Relaxed point defects in BaNb7O9 (P4/mmm)

Each is one defect in a periodic cell, named by the atoms that it adds and removes. Nearby atoms may have rearranged, and its site needn't be the most stable one. Unless it was free, the lattice is the bulk crystal's, which may come from another functional.

One interstitial Si atom (Ba5Nb35O45Si), relaxed in r2SCAN with the lattice free:
86
Lattice="8.4411 -4.2205 0 4.2205 8.4411 0 0 0 12.5552" pbc="T T T"
Nb 2.11 2.107 1.943
O 8.418 -2.121 1.967
O 2.118 -0.027 1.967
O 6.331 -0.004 2.011
O 10.544 0.02 1.967
O 4.243 2.114 1.967
O 8.444 2.13 2.015
O 6.354 4.214 2.015
O 10.528 4.22 2.015
O 4.22 6.327 2.011
O 8.438 6.304 2.015
Nb 6.318 -2.122 2.071
Nb 6.343 2.115 2.071
Nb 10.543 2.119 2.071
Nb 6.339 6.315 2.071
Nb 8.22 -2.123 4.069
Nb 2.119 -0.225 4.069
Nb 6.331 -0.004 4.117
Nb 10.542 0.218 4.069
Nb 4.442 2.116 4.069
Nb 8.419 2.118 4.121
Nb 6.342 4.239 4.121
Nb 10.54 4.195 4.121
Nb 4.22 6.327 4.117
Nb 8.463 6.316 4.121
O 4.239 -0.026 4.158
O 8.422 0.019 4.158
O 4.243 4.236 4.158
O 8.441 4.217 4.198
O 12.639 4.198 4.158
Si 2.11 2.107 4.295
Nb 6.335 -2.118 6.3
O 8.412 -2.125 6.342
O 2.121 -0.033 6.342
O 6.331 -0.004 6.286
O 10.54 0.025 6.342
O 4.249 2.118 6.342
Nb 6.326 2.11 6.3
O 8.437 2.116 6.276
Nb 10.547 2.102 6.3
O 6.34 4.221 6.276
O 10.542 4.213 6.276
O 4.22 6.327 6.286
Nb 6.334 6.332 6.3
O 8.445 6.318 6.276
Nb 2.11 2.107 6.596
Nb 4.24 -2.118 8.427
O 4.227 -0.01 8.395
Nb 6.331 -0.004 8.446
O 8.434 0.003 8.395
Nb 8.421 2.111 8.427
O 4.227 4.224 8.395
Nb 6.335 4.237 8.427
O 8.441 4.217 8.359
Nb 10.547 4.197 8.427
O 12.655 4.21 8.395
Nb 4.22 6.327 8.446
Nb 8.412 -2.117 8.461
Nb 2.113 -0.033 8.461
Nb 10.548 0.026 8.461
Nb 4.25 2.11 8.461
Nb 6.324 -2.12 10.428
Nb 2.11 2.107 10.403
Nb 6.338 2.113 10.428
Nb 10.545 2.114 10.428
Nb 6.337 6.32 10.428
O 8.435 -2.12 10.544
O 2.116 -0.009 10.544
O 6.331 -0.004 10.533
O 10.545 0.002 10.544
O 4.226 2.112 10.544
O 8.437 2.118 10.519
O 6.342 4.221 10.519
O 10.54 4.213 10.519
O 4.22 6.327 10.533
O 8.444 6.316 10.519
O 6.304 -2.11 12.534
Ba 4.249 -0.03 12.518
Ba 8.412 0.023 12.518
O 2.11 2.107 12.503
O 6.357 2.103 12.534
O 10.555 2.133 12.534
Ba 4.246 4.246 12.518
Ba 8.441 4.217 12.532
Ba 12.635 4.188 12.518
O 6.327 6.301 12.534
